Relaxed surfaces of Zn3B2N4 (R-3m)

Miller indices refer to the conventional cell with roughly a = 11.4 Å, c = 10.1 Å. A slab's termination, or an adsorbate's site, needn't be the most stable one. Unless it was free, the lattice is the bulk crystal's, which may come from another functional.

A (0001) slab (24 B, 48 N and 36 Zn atoms), relaxed in r2SCAN with the first 54 atoms held:
108
Lattice="11.3025 0 0 5.6513 9.7883 0 0 0 23.2338" pbc="T T F"
N 1.245 0.719 9.87
N 10.057 0.719 9.87
N 5.651 8.35 9.87
N 5.651 0.371 10.028
B 11.303 1.456 10
N 3.147 4.709 10.028
N 8.156 4.709 10.028
B 6.912 9.06 10
B 15.693 9.06 10
Zn 2.826 1.631 10.167
Zn 8.477 1.631 10.167
Zn 9.805 3.931 10.167
Zn 12.8 3.931 10.167
Zn 5.651 6.526 10.167
Zn 8.307 6.526 10.167
Zn 14.298 6.526 10.167
Zn 9.805 9.12 10.167
Zn 12.8 9.12 10.167
B 5.651 1.807 10.334
N 11.303 2.892 10.306
B 4.391 3.991 10.334
B 6.912 3.991 10.334
N 8.156 8.342 10.306
N 14.449 8.342 10.306
N 4.406 2.544 10.464
N 6.897 2.544 10.464
N 5.651 4.701 10.464
N 11.303 5.087 12.77
N 10.057 7.245 12.77
N 12.548 7.245 12.77
N 2.505 1.446 12.928
N 8.798 1.446 12.928
B 10.042 5.798 12.9
B 12.563 5.798 12.9
N 5.651 6.896 12.928
B 11.303 7.981 12.9
Zn 4.153 0.668 13.067
Zn 7.149 0.668 13.067
Zn 2.655 3.263 13.067
Zn 8.647 3.263 13.067
Zn 11.303 3.263 13.067
Zn 4.153 5.857 13.067
Zn 7.149 5.857 13.067
Zn 8.477 8.157 13.067
Zn 14.128 8.157 13.067
B 1.261 0.728 13.233
B 10.042 0.728 13.233
N 8.798 5.079 13.206
N 13.807 5.079 13.206
B 5.651 8.333 13.233
N 11.303 9.418 13.206
N 11.303 1.438 13.364
N 6.897 9.069 13.364
N 15.708 9.069 13.364
N 5.651 1.826 7.08
B 4.394 2.537 7.1
B 6.909 2.537 7.1
N 4.407 3.981 7.08
N 6.896 3.981 7.08
B 5.651 4.715 7.1
N 3.119 1.801 7.243
N 8.183 1.801 7.243
Zn 9.78 2.657 7.171
Zn 12.825 2.657 7.171
N 11.303 3.644 7.167
N 5.651 6.186 7.243
Zn 7.191 7.141 7.171
Zn 15.414 7.141 7.171
N 8.807 7.966 7.167
N 13.798 7.966 7.167
Zn 8.714 9.779 7.171
Zn 13.891 9.779 7.171
B 11.303 5.066 7.492
B 10.039 7.255 7.492
B 12.566 7.255 7.492
Zn 5.651 0.063 7.637
Zn 2.88 4.862 7.637
Zn 8.422 4.862 7.637
N 10.048 5.801 7.657
N 12.557 5.801 7.657
N 11.303 7.974 7.657
N 5.651 1.814 15.576
N 4.397 3.987 15.576
N 6.906 3.987 15.576
Zn 8.532 4.926 15.597
Zn 14.073 4.926 15.597
Zn 11.303 9.725 15.597
B 4.388 2.533 15.741
B 6.915 2.533 15.741
B 5.651 4.722 15.741
N 11.303 3.602 15.991
N 8.771 7.987 15.991
N 13.834 7.987 15.991
Zn 3.063 0.01 16.063
Zn 8.24 0.01 16.063
N 3.156 1.822 16.067
N 8.146 1.822 16.067
Zn 1.54 2.647 16.063
Zn 9.763 2.647 16.063
B 11.303 5.074 16.134
N 5.651 6.144 16.067
Zn 4.128 7.131 16.063
Zn 7.174 7.131 16.063
B 10.045 7.251 16.134
B 12.56 7.251 16.134
N 10.058 5.807 16.154
N 12.547 5.807 16.154
N 11.303 7.962 16.154
